Relaxed point defects in CoYSi2 (P63/mmc)

Each is one defect in a periodic cell, named by the atoms that it adds and removes. Nearby atoms may have rearranged, and its site needn't be the most stable one. Unless it was free, the lattice is the bulk crystal's, which may come from another functional.

Ga in place of one Y atom (Co14GaSi28Y13), relaxed in r2SCAN:
56
Lattice="-1.9313 -10.0355 0 9.6567 3.3452 0 -1.9313 3.3452 9.833" pbc="T T T"
Co 3.856 -6.699 0.018
Co 3.829 0.002 0.029
Co 7.704 -0.028 0.013
Co -0.026 -6.705 0.158
Si -0.065 -8.965 0.642
Si 1.942 -5.573 0.627
Si 7.653 -2.257 0.642
Si -0.019 -2.225 0.553
Si 3.84 -2.244 0.582
Si 5.796 1.101 0.585
Si 5.853 -5.546 0.68
Ga -0.739 -7.111 2.46
Y 3.874 -4.456 2.461
Y -0.002 -4.353 2.457
Y 1.903 -1.162 2.461
Y 5.738 -1.118 2.461
Y 3.947 2.181 2.461
Y 7.723 2.219 2.458
Si 5.855 -5.545 4.235
Si -2.005 -5.605 4.28
Si 1.942 -5.573 4.293
Si 3.841 -2.243 4.342
Si 1.867 1.069 4.279
Si 5.793 1.1 4.337
Si -0.018 -2.226 4.36
Co -0.027 -6.704 4.761
Co 1.914 -3.367 4.92
Co 3.831 0.003 4.902
Co 7.704 -0.027 4.901
Co 5.789 3.335 4.905
Co 5.763 -3.336 4.977
Co -0.009 -0.027 4.981
Si -0.029 -4.486 5.48
Si 3.86 -4.481 5.515
Si 1.919 -1.143 5.542
Si 5.763 -1.112 5.53
Si -0.03 2.214 5.474
Si 3.837 2.233 5.481
Si 7.706 2.224 5.505
Y -1.958 -5.585 7.378
Y 1.902 -5.572 7.367
Y -0.023 -2.257 7.389
Y 3.857 -2.246 7.394
Y 1.913 1.101 7.351
Y 5.759 1.114 7.394
Y 7.712 4.439 7.363
Si 1.93 -1.137 9.238
Si -0.01 2.21 9.218
Si 3.821 2.234 9.232
Si 5.776 5.571 9.232
Si -0.027 -4.466 9.28
Si -1.955 -1.142 9.258
Si 5.763 -1.125 9.282
Co 5.786 -3.369 9.766
Co -0.016 -0.02 9.828
Co 3.83 0.012 9.78

Ga in place of one Co atom (Co13GaSi28Y14), relaxed in r2SCAN:
56
Lattice="-1.9313 -10.0355 0 9.6567 3.3452 0 -1.9313 3.3452 9.833" pbc="T T T"
Co 0.005 -6.691 0.004
Co 3.869 -6.684 0.005
Co 1.932 -3.342 0.003
Co 5.801 -3.343 0.003
Co 3.865 -0.001 0
Co 7.729 0.004 0.001
Si 1.936 -5.572 0.603
Si 3.885 -2.238 0.621
Si 7.729 -2.207 0.622
Si 5.782 1.105 0.621
Si 0.12 -8.853 0.671
Si 5.683 -5.504 0.676
Si 0.004 -2.362 0.672
Y 7.722 2.225 2.449
Y -1.927 -7.789 2.454
Y 0.005 -4.516 2.5
Y 3.814 -4.432 2.505
Y 1.952 -1.118 2.45
Y 5.797 -1.113 2.477
Y 3.917 2.265 2.492
Si -1.939 -5.58 4.337
Si 1.934 -5.571 4.345
Si 5.797 -5.567 4.32
Si 0.006 -2.231 4.315
Si 3.865 -2.222 4.337
Si 1.939 1.119 4.304
Si 5.811 1.115 4.321
Co 0.004 -6.689 4.92
Co -1.927 -3.343 4.919
Co 1.93 -3.348 4.921
Co 5.792 -3.342 4.928
Co 0.012 0.003 4.907
Co 3.872 0.008 4.914
Co 5.799 3.348 4.916
Si -0.008 -4.455 5.514
Si 3.864 -4.459 5.532
Si 1.938 -1.119 5.5
Si 5.797 -1.109 5.522
Si 0.006 2.228 5.516
Si 3.868 2.23 5.49
Si 7.742 2.241 5.5
Y 1.885 -5.607 7.344
Y 1.99 1.091 7.331
Y 5.799 1.178 7.335
Y -1.919 -5.565 7.387
Y 0.006 -2.227 7.36
Y 3.85 -2.223 7.387
Y 7.728 4.45 7.383
Si 0.021 -4.446 9.215
Si -1.926 -1.133 9.215
Si 1.917 -1.102 9.216
Si 5.799 -0.976 9.165
Si 0.122 2.163 9.161
Si 3.867 2.231 9.234
Si 5.68 5.511 9.165
Ga -3.858 -6.688 9.823

Ga in place of one Si atom (Co14GaSi27Y14), relaxed in r2SCAN:
56
Lattice="-1.9313 -10.0355 0 9.6567 3.3452 0 -1.9313 3.3452 9.833" pbc="T T T"
Co 0.005 -6.688 0.005
Co 3.868 -6.689 0.001
Co 5.797 -3.341 0.005
Co 7.73 0.002 0.001
Si 0.004 -8.921 0.603
Si 1.94 -5.571 0.601
Si 5.8 -5.574 0.608
Si 0.007 -2.229 0.597
Si 3.861 -2.222 0.597
Si 7.728 -2.228 0.609
Si 5.798 1.117 0.598
Y -1.927 -7.804 2.465
Y 0.005 -4.465 2.456
Y 3.874 -4.452 2.456
Y 1.928 -1.11 2.452
Y 5.796 -1.111 2.459
Y 3.868 2.233 2.458
Y 7.729 2.23 2.458
Si -1.929 -5.585 4.335
Si 1.955 -5.566 4.313
Si 5.811 -5.569 4.336
Si 0.002 -2.247 4.312
Si 3.852 -2.215 4.313
Si 1.926 1.126 4.334
Si 5.799 1.118 4.321
Co 0.058 -6.654 4.883
Co 1.936 -3.343 4.91
Co 5.743 -3.313 4.883
Co 0.006 -0.06 4.882
Co 3.862 0.014 4.917
Co 7.723 -0.008 4.917
Co 5.811 3.347 4.916
Si 0.006 -4.455 5.505
Si 3.864 -4.457 5.506
Si 1.937 -1.115 5.504
Si 5.789 -1.111 5.507
Si 3.873 2.239 5.506
Si 7.732 2.224 5.506
Ga 0.004 2.233 5.631
Y 1.932 -5.572 7.373
Y -1.929 -5.523 7.394
Y 0.009 -2.224 7.374
Y 3.87 -2.231 7.375
Y 1.979 1.095 7.392
Y 5.799 1.116 7.377
Y 7.689 4.436 7.392
Si 0.008 -4.454 9.242
Si -1.926 -1.119 9.244
Si 1.938 -1.117 9.242
Si 0.004 2.233 9.202
Si 3.871 2.235 9.244
Si 5.794 5.579 9.243
Si 5.793 -1.111 9.251
Co 0.005 0.003 9.827
Co -1.927 3.346 9.832
Co 1.935 3.349 9.829
